Relaxed structures from a DFT study of cyclo[CH2CH2CH2CH2CH2CH] adsorbed on Si-terminated tetragonal MoSi2(112)

They can include metastable forms and reference structures, such as a clean host or a free molecule. Learned potentials proposed many of the starting structures, and made any amorphous part.

A slab (C6H11Mo24Si60), relaxed in rev-vdW-DF2 with the first 48 atoms held:
101
Lattice="12.8556 0 0 -3.222 9.6417 0 0 0 27.5" pbc="T T F"
Si 3.178 3.18 6
Si 9.606 3.18 6
Si -0.039 6.394 6
Si 6.389 6.394 6
Si 3.172 9.608 6
Si 9.6 9.608 6
Si 5.609 2.397 6.673
Si 12.036 2.397 6.673
Si 2.392 5.611 6.673
Si 8.82 5.611 6.673
Si -0.825 8.825 6.673
Si 5.603 8.825 6.673
Mo 1.581 1.583 7.321
Mo 8.009 1.583 7.321
Mo 4.793 4.797 7.321
Mo 11.22 4.797 7.321
Mo 1.576 8.011 7.321
Mo 8.004 8.011 7.321
Si 3.982 0.769 7.968
Si 10.41 0.769 7.968
Si 0.765 3.983 7.968
Si 7.193 3.983 7.968
Si 3.977 7.197 7.968
Si 10.404 7.197 7.968
Si 3.196 3.199 8.641
Si 9.624 3.199 8.641
Si -0.02 6.413 8.641
Si 6.407 6.413 8.641
Si 3.191 9.627 8.641
Si 9.619 9.627 8.641
Mo 5.597 2.385 9.289
Mo 12.024 2.385 9.289
Mo 2.38 5.599 9.289
Mo 8.808 5.599 9.289
Mo -0.836 8.813 9.289
Mo 5.591 8.813 9.289
Si 1.57 1.571 9.937
Si 7.997 1.571 9.937
Si 4.781 4.785 9.937
Si 11.209 4.785 9.937
Si 1.564 7.999 9.937
Si 7.992 7.999 9.937
Si 4 0.787 10.609
Si 10.428 0.787 10.609
Si 0.784 4.001 10.609
Si 7.212 4.001 10.609
Si 3.995 7.215 10.609
Si 10.423 7.215 10.609
Mo 3.189 3.192 11.259
Mo 9.616 3.19 11.262
Mo -0.027 6.403 11.26
Mo 6.41 6.401 11.255
Mo 3.18 9.624 11.259
Mo 9.614 9.618 11.261
Si 5.604 2.406 11.846
Si 12.035 2.405 11.848
Si 8.817 5.618 11.848
Si -0.823 8.832 11.848
Si 5.608 8.829 11.844
Si 2.397 5.614 11.872
Si 1.594 1.57 12.73
Si 8.015 1.569 12.724
Si 11.227 4.783 12.729
Si 1.594 7.988 12.745
Si 8.013 8 12.732
Si 4.791 4.8 12.761
Mo 4.018 7.227 13.142
Mo 4.022 0.813 13.175
Mo 10.451 0.808 13.173
Mo 0.802 4.018 13.164
Mo 7.231 4.018 13.167
Mo -2.407 7.234 13.167
Si 3.201 3.184 13.838
Si 0.014 6.347 13.849
Si 9.642 3.147 13.861
Si 6.425 6.369 13.855
Si 3.21 9.564 13.86
Si 9.642 9.573 13.858
Si -0.59 2.301 14.315
Si 5.803 2.307 14.315
Si 9.026 5.517 14.32
Si -0.597 8.714 14.318
Si 5.753 8.751 14.306
Si 2.607 5.521 14.504
H 4.989 4.585 16.233
H 2.878 2.941 16.407
C 2.446 5.781 16.417
H 1.782 6.668 16.431
H 4.276 6.966 16.529
H 0.837 4.32 16.655
C 3.775 6.159 17.089
C 1.759 4.632 17.174
C 4.702 4.952 17.238
C 2.681 3.428 17.382
H 5.638 5.25 17.737
H 2.171 2.669 17.997
C 4.017 3.825 18.018
H 4.68 2.947 18.087
H 3.55 6.567 18.094
H 1.448 5.017 18.165
H 3.837 4.166 19.054

A slab (C6H11Mo24Si60), relaxed in rev-vdW-DF2 with the first 48 atoms held:
101
Lattice="12.8556 0 0 -3.222 9.6417 0 0 0 27.5" pbc="T T F"
Si 3.178 3.18 6
Si 9.606 3.18 6
Si -0.039 6.394 6
Si 6.389 6.394 6
Si 3.172 9.608 6
Si 9.6 9.608 6
Si 5.609 2.397 6.673
Si 12.036 2.397 6.673
Si 2.392 5.611 6.673
Si 8.82 5.611 6.673
Si -0.825 8.825 6.673
Si 5.603 8.825 6.673
Mo 1.581 1.583 7.321
Mo 8.009 1.583 7.321
Mo 4.793 4.797 7.321
Mo 11.22 4.797 7.321
Mo 1.576 8.011 7.321
Mo 8.004 8.011 7.321
Si 3.982 0.769 7.968
Si 10.41 0.769 7.968
Si 0.765 3.983 7.968
Si 7.193 3.983 7.968
Si 3.977 7.197 7.968
Si 10.404 7.197 7.968
Si 3.196 3.199 8.641
Si 9.624 3.199 8.641
Si -0.02 6.413 8.641
Si 6.407 6.413 8.641
Si 3.191 9.627 8.641
Si 9.619 9.627 8.641
Mo 5.597 2.385 9.289
Mo 12.024 2.385 9.289
Mo 2.38 5.599 9.289
Mo 8.808 5.599 9.289
Mo -0.836 8.813 9.289
Mo 5.591 8.813 9.289
Si 1.57 1.571 9.937
Si 7.997 1.571 9.937
Si 4.781 4.785 9.937
Si 11.209 4.785 9.937
Si 1.564 7.999 9.937
Si 7.992 7.999 9.937
Si 4 0.787 10.609
Si 10.428 0.787 10.609
Si 0.784 4.001 10.609
Si 7.212 4.001 10.609
Si 3.995 7.215 10.609
Si 10.423 7.215 10.609
Mo 3.198 3.188 11.256
Mo 9.617 3.189 11.258
Mo -0.031 6.412 11.257
Mo 6.401 6.404 11.261
Mo 3.184 9.618 11.262
Mo 9.61 9.619 11.257
Si 5.605 2.404 11.849
Si 2.397 5.616 11.844
Si 8.823 5.614 11.846
Si -0.828 8.836 11.847
Si 5.601 8.832 11.846
Si 12.047 2.397 11.867
Si 8.018 1.573 12.732
Si 4.8 4.787 12.735
Si 11.239 4.785 12.743
Si 1.577 8.002 12.73
Si 8.013 8 12.728
Si 1.568 1.585 12.782
Mo 0.802 4.016 13.143
Mo 4.019 0.805 13.168
Mo 10.447 0.804 13.166
Mo 7.241 4.02 13.17
Mo -2.412 7.236 13.17
Mo 4.017 7.236 13.174
Si 9.67 3.159 13.839
Si 9.613 9.621 13.84
Si 3.208 3.163 13.856
Si -0.006 6.371 13.857
Si 6.425 6.372 13.854
Si 3.206 9.581 13.859
Si 5.804 2.313 14.324
Si 2.516 5.557 14.308
Si 8.982 5.554 14.321
Si -0.682 8.777 14.322
Si 5.802 8.755 14.316
Si -0.699 2.393 14.507
H -1.611 4.87 16.162
C -0.497 2.303 16.435
H 9.528 2.833 16.386
H 0.366 1.609 16.494
H 0.743 4.096 16.506
H 10.832 0.757 16.685
C -0.085 3.638 17.072
C 11.174 1.676 17.19
C -1.262 4.607 17.18
C 10.003 2.646 17.369
H -0.938 5.55 17.649
H 9.222 2.178 17.991
C 10.44 3.984 17.971
H 9.584 4.678 18.014
H 0.304 3.43 18.088
H 11.535 1.369 18.191
H 10.768 3.822 19.014

A slab (C6H11Mo24Si60), relaxed in rev-vdW-DF2 with the first 48 atoms held:
101
Lattice="12.8556 0 0 -3.222 9.6417 0 0 0 27.5" pbc="T T F"
Si 3.178 3.18 6
Si 9.606 3.18 6
Si -0.039 6.394 6
Si 6.389 6.394 6
Si 3.172 9.608 6
Si 9.6 9.608 6
Si 5.609 2.397 6.673
Si 12.036 2.397 6.673
Si 2.392 5.611 6.673
Si 8.82 5.611 6.673
Si -0.825 8.825 6.673
Si 5.603 8.825 6.673
Mo 1.581 1.583 7.321
Mo 8.009 1.583 7.321
Mo 4.793 4.797 7.321
Mo 11.22 4.797 7.321
Mo 1.576 8.011 7.321
Mo 8.004 8.011 7.321
Si 3.982 0.769 7.968
Si 10.41 0.769 7.968
Si 0.765 3.983 7.968
Si 7.193 3.983 7.968
Si 3.977 7.197 7.968
Si 10.404 7.197 7.968
Si 3.196 3.199 8.641
Si 9.624 3.199 8.641
Si -0.02 6.413 8.641
Si 6.407 6.413 8.641
Si 3.191 9.627 8.641
Si 9.619 9.627 8.641
Mo 5.597 2.385 9.289
Mo 12.024 2.385 9.289
Mo 2.38 5.599 9.289
Mo 8.808 5.599 9.289
Mo -0.836 8.813 9.289
Mo 5.591 8.813 9.289
Si 1.57 1.571 9.937
Si 7.997 1.571 9.937
Si 4.781 4.785 9.937
Si 11.209 4.785 9.937
Si 1.564 7.999 9.937
Si 7.992 7.999 9.937
Si 4 0.787 10.609
Si 10.428 0.787 10.609
Si 0.784 4.001 10.609
Si 7.212 4.001 10.609
Si 3.995 7.215 10.609
Si 10.423 7.215 10.609
Mo 3.189 3.191 11.264
Mo 9.626 3.187 11.254
Mo -0.026 6.404 11.261
Mo 6.396 6.411 11.257
Mo 3.184 9.619 11.263
Mo 9.61 9.618 11.262
Si 12.033 2.405 11.848
Si 2.394 5.617 11.848
Si 8.825 5.616 11.845
Si -0.828 8.831 11.846
Si 5.599 8.835 11.847
Si 5.616 2.399 11.865
Si 1.589 1.571 12.729
Si 4.81 4.779 12.742
Si 11.228 4.786 12.733
Si 1.587 8 12.73
Si 8.008 7.997 12.726
Si 8.002 1.584 12.773
Mo 7.233 4.016 13.14
Mo 4.015 0.802 13.158
Mo 10.447 0.805 13.168
Mo 0.811 4.02 13.169
Mo -2.412 7.234 13.173
Mo 4.017 7.238 13.175
Si 3.234 3.142 13.855
Si 9.64 3.158 13.852
Si -0.001 6.365 13.857
Si 6.425 6.356 13.858
Si 3.187 9.613 13.852
Si 9.636 9.575 13.86
Si -0.612 2.303 14.32
Si 2.592 5.523 14.32
Si 8.961 5.538 14.311
Si -0.611 8.739 14.314
Si 5.79 8.743 14.318
Si 5.771 2.348 14.479
C 5.769 2.435 16.397
H 7.895 2.925 16.5
H 5.47 3.483 16.609
H 7.531 1.2 16.672
H 3.745 1.674 16.679
H 5.009 0.444 16.778
C 7.185 2.213 16.956
C 4.763 1.486 17.06
C 7.209 2.344 18.483
C 4.794 1.618 18.587
H 6.962 3.385 18.759
H 6.509 0.35 18.936
H 8.227 2.149 18.858
H 4.448 2.63 18.869
H 4.085 0.904 19.038
C 6.204 1.394 19.138
H 6.214 1.519 20.232

A slab (C6H11Mo24Si60), relaxed in rev-vdW-DF2 with the first 48 atoms held:
101
Lattice="12.8556 0 0 -3.222 9.6417 0 0 0 27.5" pbc="T T F"
Si 3.178 3.18 6
Si 9.606 3.18 6
Si -0.039 6.394 6
Si 6.389 6.394 6
Si 3.172 9.608 6
Si 9.6 9.608 6
Si 5.609 2.397 6.673
Si 12.036 2.397 6.673
Si 2.392 5.611 6.673
Si 8.82 5.611 6.673
Si -0.825 8.825 6.673
Si 5.603 8.825 6.673
Mo 1.581 1.583 7.321
Mo 8.009 1.583 7.321
Mo 4.793 4.797 7.321
Mo 11.22 4.797 7.321
Mo 1.576 8.011 7.321
Mo 8.004 8.011 7.321
Si 3.982 0.769 7.968
Si 10.41 0.769 7.968
Si 0.765 3.983 7.968
Si 7.193 3.983 7.968
Si 3.977 7.197 7.968
Si 10.404 7.197 7.968
Si 3.196 3.199 8.641
Si 9.624 3.199 8.641
Si -0.02 6.413 8.641
Si 6.407 6.413 8.641
Si 3.191 9.627 8.641
Si 9.619 9.627 8.641
Mo 5.597 2.385 9.289
Mo 12.024 2.385 9.289
Mo 2.38 5.599 9.289
Mo 8.808 5.599 9.289
Mo -0.836 8.813 9.289
Mo 5.591 8.813 9.289
Si 1.57 1.571 9.937
Si 7.997 1.571 9.937
Si 4.781 4.785 9.937
Si 11.209 4.785 9.937
Si 1.564 7.999 9.937
Si 7.992 7.999 9.937
Si 4 0.787 10.609
Si 10.428 0.787 10.609
Si 0.784 4.001 10.609
Si 7.212 4.001 10.609
Si 3.995 7.215 10.609
Si 10.423 7.215 10.609
Mo 3.188 3.191 11.256
Mo 9.617 3.19 11.262
Mo -0.027 6.403 11.258
Mo 6.409 6.401 11.256
Mo 3.18 9.626 11.258
Mo 9.613 9.618 11.261
Si 5.605 2.408 11.847
Si 12.034 2.404 11.847
Si 8.817 5.618 11.849
Si -0.821 8.828 11.846
Si 5.608 8.83 11.844
Si 2.402 5.611 11.867
Si 1.591 1.571 12.727
Si 8.011 1.572 12.729
Si 11.23 4.786 12.733
Si 1.594 7.998 12.743
Si 8.011 8 12.734
Si 4.78 4.798 12.78
Mo 4.013 7.23 13.144
Mo 4.021 0.808 13.171
Mo 10.45 0.808 13.174
Mo 0.803 4.017 13.163
Mo 7.23 4.019 13.168
Mo -2.404 7.234 13.169
Si 3.192 3.188 13.838
Si 0.028 6.369 13.84
Si 9.64 3.151 13.86
Si 6.42 6.374 13.856
Si 3.205 9.58 13.859
Si 9.636 9.584 13.855
Si -0.614 2.322 14.316
Si 5.765 2.337 14.321
Si 9.02 5.523 14.323
Si -0.655 8.76 14.319
Si 5.735 8.764 14.308
Si 2.533 5.587 14.506
H 1.419 7.974 16.216
C 2.74 5.492 16.432
H -0.12 5.787 16.377
H 3.659 4.873 16.481
H 3.824 7.384 16.535
H 1.349 3.818 16.652
C 3.04 6.846 17.094
C 1.611 4.755 17.173
C 1.786 7.71 17.227
C 0.362 5.62 17.361
H 2.032 8.664 17.723
H -0.381 5.075 17.967
C 0.685 6.974 17.996
H 3.45 6.651 18.105
H -0.225 7.594 18.052
H 1.994 4.462 18.17
H 1.023 6.815 19.038

A slab (C6H11Mo24Si60), relaxed in rev-vdW-DF2 with the first 48 atoms held:
101
Lattice="12.8556 0 0 -3.222 9.6417 0 0 0 27.5" pbc="T T F"
Si 3.178 3.18 6
Si 9.606 3.18 6
Si -0.039 6.394 6
Si 6.389 6.394 6
Si 3.172 9.608 6
Si 9.6 9.608 6
Si 5.609 2.397 6.673
Si 12.036 2.397 6.673
Si 2.392 5.611 6.673
Si 8.82 5.611 6.673
Si -0.825 8.825 6.673
Si 5.603 8.825 6.673
Mo 1.581 1.583 7.321
Mo 8.009 1.583 7.321
Mo 4.793 4.797 7.321
Mo 11.22 4.797 7.321
Mo 1.576 8.011 7.321
Mo 8.004 8.011 7.321
Si 3.982 0.769 7.968
Si 10.41 0.769 7.968
Si 0.765 3.983 7.968
Si 7.193 3.983 7.968
Si 3.977 7.197 7.968
Si 10.404 7.197 7.968
Si 3.196 3.199 8.641
Si 9.624 3.199 8.641
Si -0.02 6.413 8.641
Si 6.407 6.413 8.641
Si 3.191 9.627 8.641
Si 9.619 9.627 8.641
Mo 5.597 2.385 9.289
Mo 12.024 2.385 9.289
Mo 2.38 5.599 9.289
Mo 8.808 5.599 9.289
Mo -0.836 8.813 9.289
Mo 5.591 8.813 9.289
Si 1.57 1.571 9.937
Si 7.997 1.571 9.937
Si 4.781 4.785 9.937
Si 11.209 4.785 9.937
Si 1.564 7.999 9.937
Si 7.992 7.999 9.937
Si 4 0.787 10.609
Si 10.428 0.787 10.609
Si 0.784 4.001 10.609
Si 7.212 4.001 10.609
Si 3.995 7.215 10.609
Si 10.423 7.215 10.609
Mo 3.188 3.19 11.262
Mo 9.617 3.192 11.258
Mo -0.018 6.401 11.255
Mo 6.401 6.403 11.26
Mo 3.186 9.618 11.261
Mo 9.608 9.624 11.259
Si 5.607 2.405 11.848
Si 12.032 2.407 11.845
Si 2.39 5.618 11.848
Si -0.82 8.829 11.844
Si 5.605 8.831 11.848
Si 8.825 5.614 11.872
Si 1.588 1.569 12.724
Si 8.022 1.569 12.73
Si 4.8 4.783 12.729
Si 1.585 8 12.732
Si 8.022 7.987 12.745
Si 11.219 4.8 12.76
Mo -2.409 7.226 13.142
Mo 4.023 0.808 13.173
Mo 10.451 0.812 13.175
Mo 0.803 4.019 13.166
Mo 7.23 4.018 13.165
Mo 4.021 7.234 13.167
Si 9.629 3.181 13.836
Si 3.215 3.147 13.861
Si 6.442 6.346 13.85
Si -0.003 6.368 13.856
Si 3.214 9.572 13.858
Si 9.639 9.562 13.861
Si -0.618 2.302 14.313
Si 5.84 2.299 14.315
Si 2.599 5.516 14.319
Si -0.671 8.748 14.306
Si 5.834 8.712 14.317
Si 9.043 5.514 14.505
H -1.403 4.633 16.203
H 9.391 2.928 16.392
C 8.886 5.759 16.42
H 8.197 6.628 16.446
H -2.173 6.994 16.527
H 7.319 4.253 16.66
C 10.209 6.168 17.085
C 8.236 4.588 17.175
C 11.169 4.985 17.214
C 9.191 3.407 17.37
H -0.752 5.304 17.703
H 8.707 2.632 17.987
H 11.21 2.975 18.049
C 10.523 3.836 17.994
H 9.981 6.56 18.096
H 7.921 4.958 18.17
H 10.346 4.165 19.034
